Relaxed structures: P63mc ZnO(10-10) on Pnma Ca2GeO4(100)

2 cells of ZnO(10-10) on 1 of Ca2GeO4(100), with [0001] along [001]; the film is strained by +4.7% and +0.7% in the plane and −3.3% along its normal. The learned potential PET-MAD placed the film on the substrate, for up to three pairs of terminations. DFT then relaxed up to 6 Å on each side of the interface, with the rest of the substrate held and the rest of the film rigid, and the same atoms of each slab alone.

The strained slab of P63mc ZnO(10-10) alone (32 O and 32 Zn atoms), relaxed in r2SCAN+rVV10:
64
Lattice="5.2371 0 0 0 6.7692 0 0 0 33.6" pbc="T T F"
O 3.639 0.003 7.02
O 3.639 3.388 7.021
Zn 1.795 0.003 7.264
Zn 1.795 3.387 7.265
O 1.011 1.695 7.749
Zn 4.255 1.695 7.677
O 1.011 5.081 7.749
Zn 4.255 5.08 7.676
O 3.631 1.693 9.649
O 3.632 5.077 9.648
Zn 1.656 1.692 9.68
Zn 1.657 5.077 9.68
O 1.007 0 10.441
O 1.007 3.385 10.441
Zn 4.245 3.384 10.442
Zn 4.244 6.768 10.442
Zn 1.642 3.379 12.316
O 3.635 3.383 12.338
Zn 1.642 6.763 12.316
O 3.635 6.768 12.338
O 1.016 1.69 13.143
O 1.016 5.074 13.143
Zn 4.261 1.688 13.165
Zn 4.261 5.073 13.165
Zn 1.642 1.687 15.021
O 3.635 1.691 15.044
Zn 1.642 5.071 15.021
O 3.635 5.075 15.044
O 1.016 3.382 15.848
O 1.016 6.766 15.848
Zn 4.261 3.38 15.87
Zn 4.261 6.765 15.87
Zn 1.642 3.379 17.727
Zn 1.642 6.763 17.727
O 3.635 3.383 17.75
O 3.635 6.768 17.75
O 1.016 1.69 18.554
Zn 4.261 1.688 18.576
O 1.016 5.074 18.554
Zn 4.261 5.073 18.576
Zn 1.642 1.687 20.433
Zn 1.642 5.071 20.433
O 3.635 1.691 20.456
O 3.635 5.075 20.456
O 1.016 3.382 21.26
Zn 4.261 3.38 21.282
O 1.016 6.766 21.26
Zn 4.261 6.765 21.282
O 3.622 0 23.158
Zn 1.625 3.382 23.156
O 3.622 3.385 23.158
Zn 1.625 6.766 23.156
O 1.011 1.691 23.949
Zn 4.275 1.692 23.919
O 1.011 5.075 23.949
Zn 4.275 5.077 23.919
O 3.628 1.694 25.85
O 3.628 5.079 25.85
Zn 1.634 1.692 25.922
Zn 1.634 5.077 25.922
Zn 4.412 0.002 26.333
Zn 4.412 3.386 26.333
O 1.018 0.001 26.58
O 1.018 3.385 26.58
